Relaxed structures: CsScS2

In CsScS2, one Sc atom in 8 was replaced by In or Lu. All runs used one cell of 32 atoms, in which the atoms and the lattice relaxed.

In substituting for Sc in CsScS2 (P63/mmc), 1 in 8, relaxed in HSE06:
{"group": "P-3m1", "cell": {"a": 7.781, "c": 15.843}, "sites": [["Cs", "2d", "1/3", "2/3", 0.7482], ["Cs", "6i", 0.1667, 0.3334, 0.25], ["In", "1a", 0, 0, 0], ["S", "2d", "1/3", "2/3", 0.0868], ["S", "2d", "1/3", "2/3", 0.4134], ["S", "6i", 0.1666, 0.3332, 0.5864], ["S", "6i", 0.1689, 0.3377, 0.9123], ["Sc", "1b", 0, 0, 0.5], ["Sc", "3e", 0, 0.5, 0], ["Sc", "3f", 0, 0.5, 0.5]]}

In substituting for Sc in CsScS2 (P63/mmc), 1 in 8, relaxed in PBEsol:
{"group": "P-3m1", "cell": {"a": 7.689, "c": 15.636}, "sites": [["Cs", "2d", "1/3", "2/3", 0.7478], ["Cs", "6i", 0.1668, 0.3336, 0.25], ["In", "1a", 0, 0, 0], ["S", "2d", "1/3", "2/3", 0.0879], ["S", "2d", "1/3", "2/3", 0.4124], ["S", "6i", 0.1666, 0.3332, 0.5875], ["S", "6i", 0.1697, 0.3393, 0.9109], ["Sc", "1b", 0, 0, 0.5], ["Sc", "3e", 0, 0.5, 0], ["Sc", "3f", 0, 0.5, 0.5]]}

In substituting for Sc in CsScS2 (P63/mmc), 1 in 8, relaxed in r2SCAN:
{"group": "P-3m1", "cell": {"a": 7.781, "c": 15.906}, "sites": [["Cs", "2d", "1/3", "2/3", 0.7482], ["Cs", "6i", 0.1667, 0.3335, 0.2501], ["In", "1a", 0, 0, 0], ["S", "2d", "1/3", "2/3", 0.0868], ["S", "2d", "1/3", "2/3", 0.4134], ["S", "6i", 0.1666, 0.3332, 0.5865], ["S", "6i", 0.169, 0.3379, 0.9123], ["Sc", "1b", 0, 0, 0.5], ["Sc", "3e", 0, 0.5, 0], ["Sc", "3f", 0, 0.5, 0.5]]}

In substituting for Sc in CsScS2 (P63/mmc), 1 in 8, relaxed in r2SCAN+SOC:
{"group": "P-3m1", "cell": {"a": 7.781, "c": 15.905}, "sites": [["Cs", "2d", "1/3", "2/3", 0.7482], ["Cs", "6i", 0.1667, 0.3335, 0.25], ["In", "1a", 0, 0, 0], ["S", "2d", "1/3", "2/3", 0.0868], ["S", "2d", "1/3", "2/3", 0.4134], ["S", "6i", 0.1666, 0.3332, 0.5865], ["S", "6i", 0.169, 0.3379, 0.9122], ["Sc", "1b", 0, 0, 0.5], ["Sc", "3e", 0, 0.5, 0], ["Sc", "3f", 0, 0.5, 0.5]]}

Lu substituting for Sc in CsScS2 (P63/mmc), 1 in 8, relaxed in HSE06:
{"group": "P-3m1", "cell": {"a": 7.793, "c": 15.857}, "sites": [["Cs", "2d", "1/3", "2/3", 0.7477], ["Cs", "6i", 0.1669, 0.3338, 0.2504], ["Lu", "1a", 0, 0, 0], ["S", "2d", "1/3", "2/3", 0.0867], ["S", "2d", "1/3", "2/3", 0.4136], ["S", "6i", 0.1665, 0.3331, 0.5862], ["S", "6i", 0.1706, 0.3413, 0.9115], ["Sc", "1b", 0, 0, 0.5], ["Sc", "3e", 0, 0.5, 0], ["Sc", "3f", 0, 0.5, 0.5]]}

Lu substituting for Sc in CsScS2 (P63/mmc), 1 in 8, relaxed in PBEsol:
{"group": "P-3m1", "cell": {"a": 7.689, "c": 15.65}, "sites": [["Cs", "2d", "1/3", "2/3", 0.7476], ["Cs", "6i", 0.1669, 0.3339, 0.2503], ["Lu", "1a", 0, 0, 0], ["S", "2d", "1/3", "2/3", 0.0878], ["S", "2d", "1/3", "2/3", 0.4125], ["S", "6i", 0.1665, 0.3331, 0.5874], ["S", "6i", 0.1703, 0.3406, 0.9105], ["Sc", "1b", 0, 0, 0.5], ["Sc", "3e", 0, 0.5, 0], ["Sc", "3f", 0, 0.5, 0.5]]}

Lu substituting for Sc in CsScS2 (P63/mmc), 1 in 8, relaxed in r2SCAN:
{"group": "P-3m1", "cell": {"a": 7.788, "c": 15.918}, "sites": [["Cs", "2d", "1/3", "2/3", 0.748], ["Cs", "6i", 0.1669, 0.3338, 0.2504], ["Lu", "1a", 0, 0, 0], ["S", "2d", "1/3", "2/3", 0.0867], ["S", "2d", "1/3", "2/3", 0.4135], ["S", "6i", 0.1666, 0.3331, 0.5863], ["S", "6i", 0.17, 0.3401, 0.9117], ["Sc", "1b", 0, 0, 0.5], ["Sc", "3e", 0, 0.5, 0], ["Sc", "3f", 0, 0.5, 0.5]]}

Lu substituting for Sc in CsScS2 (P63/mmc), 1 in 8, relaxed in r2SCAN+SOC:
{"group": "P-3m1", "cell": {"a": 7.787, "c": 15.917}, "sites": [["Cs", "2d", "1/3", "2/3", 0.748], ["Cs", "6i", 0.1669, 0.3338, 0.2503], ["Lu", "1a", 0, 0, 0], ["S", "2d", "1/3", "2/3", 0.0867], ["S", "2d", "1/3", "2/3", 0.4135], ["S", "6i", 0.1666, 0.3331, 0.5864], ["S", "6i", 0.17, 0.3399, 0.9117], ["Sc", "1b", 0, 0, 0.5], ["Sc", "3e", 0, 0.5, 0], ["Sc", "3f", 0, 0.5, 0.5]]}
